Relaxed point defects in Hg4GeS6 (Cc)

Each is one defect in a periodic cell, named by the atoms that it adds and removes. Nearby atoms may have rearranged, and its site needn't be the most stable one. Unless it was free, the lattice is the bulk crystal's, which may come from another functional.

One interstitial H atom (Ge6HHg24S36, charge +1), loosely relaxed in r2SCAN+rVV10:
67
Lattice="12.372 0 0.0682 -4.1839 0 11.6529 6.186 -10.7935 0.0341" pbc="T T T"
S 3.912 -1.828 0.031
S 9.937 -5.378 0.062
Hg 6.222 -3.147 0.065
Hg 10.176 -2.848 0.097
S 16.246 -9.06 0.171
Hg 4.147 -6.594 0.207
Hg 10.035 -10.146 0.285
Hg 12.278 -6.013 0.376
S 12.893 -10.695 2.04
S 6.764 -7.07 2.03
S 12.962 -3.519 2.12
Hg 3.072 -2.739 2.237
S 7.045 -10.757 2.385
Hg 15.351 -10.024 2.382
S 13.283 -7.135 2.424
Hg 9.186 -6.219 2.355
S 3.745 -5.337 2.437
S 9.923 -8.843 2.454
S 7.044 -3.531 2.451
S 9.922 -1.786 2.458
Ge 12.048 -8.864 2.987
Ge 5.859 -5.29 3.021
Ge 12.038 -1.703 3.03
Hg 6.337 -8.666 3.992
Hg 6.352 -1.392 4.065
Hg 12.596 -5.026 4.18
S 3.832 -9.087 4.49
S 3.838 -1.886 4.487
S 10.061 -5.469 4.568
S -0.179 -1.991 5.148
S 12.215 -9.176 5.176
S 6.003 -5.616 5.206
Hg 10.223 -7.687 5.823
Hg 4.102 -4.002 5.835
S 7.981 -8.968 5.903
S 8.02 -1.801 5.917
Hg 1.97 -0.673 5.875
Hg 10.262 -0.422 5.878
Hg 14.348 -7.882 6.006
S 1.86 -5.37 5.972
Hg 8.132 -4.314 5.962
S 4.674 -7.358 7.808
S 4.68 -0.123 7.79
S 10.805 -3.713 7.858
Hg 7.146 -8.013 8.133
Hg 0.869 -4.439 8.128
Hg 7.145 -0.891 8.104
S 11.161 -7.241 8.215
S 4.982 -3.642 8.246
S 1.663 -1.851 8.204
S -1.248 -0.093 8.213
S 14.019 -9.075 8.299
S 7.824 -5.486 8.329
Ge 3.761 -9.129 8.817
Ge 9.951 -5.522 8.841
Ge 3.776 -1.89 8.797
H 7.805 -10.506 9.539
Hg 4.113 -5.734 9.665
Hg 10.605 -9.298 9.798
Hg -1.967 -2.182 9.827
S 7.924 -9.301 10.178
S 1.71 -5.269 10.367
S 7.909 -1.715 10.366
S 3.877 -8.757 10.995
S 10.235 -5.202 11.016
S 3.886 -1.532 10.981
Hg 1.948 -10.346 11.653

One interstitial H atom (Ge6HHg24S36, charge -1), loosely relaxed in r2SCAN+rVV10:
67
Lattice="12.372 0 0.0682 -4.1839 0 11.6529 6.186 -10.7935 0.0341" pbc="T T T"
Hg 6.158 -10.373 0.064
S 16.304 -8.962 0.111
Hg 12.217 -6.665 0.073
Hg 10.296 -2.97 0.078
S 3.838 -1.826 0.129
S 9.98 -5.428 0.161
S 12.944 -10.693 2.057
S 6.717 -7.142 2.074
S 12.889 -3.518 2.057
Hg 15.409 -9.811 2.284
S 9.93 -1.575 2.265
S 7.055 -10.762 2.432
S 3.699 -5.373 2.381
S 6.973 -3.56 2.354
Hg 2.916 -2.795 2.386
S 9.929 -8.989 2.458
S 13.156 -7.102 2.461
Hg 9.189 -6.545 2.563
Ge 12.06 -8.91 3.027
Ge 5.806 -5.316 2.977
Ge 12.002 -1.715 2.979
S 9.905 -4.576 3.838
Hg 6.295 -1.533 3.981
Hg 6.309 -8.684 4.09
Hg 12.272 -5.143 4.29
S 3.802 -9.158 4.527
S 3.752 -1.738 4.497
S -0.386 -2.087 5.106
S 12.32 -9.251 5.218
S 5.932 -5.588 5.17
S 1.833 -5.322 5.801
Hg 8.347 -4.588 5.836
Hg 4.219 -3.793 5.802
Hg 9.954 -0.596 5.824
S 7.986 -9.132 5.89
Hg 10.586 -7.702 5.855
Hg 14.504 -7.789 5.992
H 9.359 -6.587 5.954
S 7.831 -1.928 5.967
Hg 1.494 -0.74 6.168
S 4.685 -7.33 7.844
S 4.572 -0.087 7.843
S 10.88 -3.754 7.918
Hg 7.212 -8.078 8.012
Hg 0.962 -4.665 8.067
Hg 7.045 -0.809 8.109
S -1.307 -0.108 8.115
S 7.861 -5.475 8.22
S 4.938 -3.639 8.239
S 14.031 -9.031 8.263
S 1.592 -1.987 8.355
S 11.312 -7.229 8.529
Ge 3.77 -9.13 8.801
Ge 3.733 -1.896 8.836
Ge 9.974 -5.541 8.895
Hg 4.33 -5.792 9.835
Hg -1.923 -2.152 9.824
Hg 10.41 -9.34 9.916
S 1.785 -5.311 10.343
S 7.911 -1.674 10.327
S 7.911 -8.839 10.358
S 3.928 -8.831 10.988
S 3.912 -1.602 11.012
S 10.002 -5.13 11.071
Hg 1.896 -3.108 11.621
Hg 6.111 -10.134 11.694
Hg -0.178 -6.434 11.663
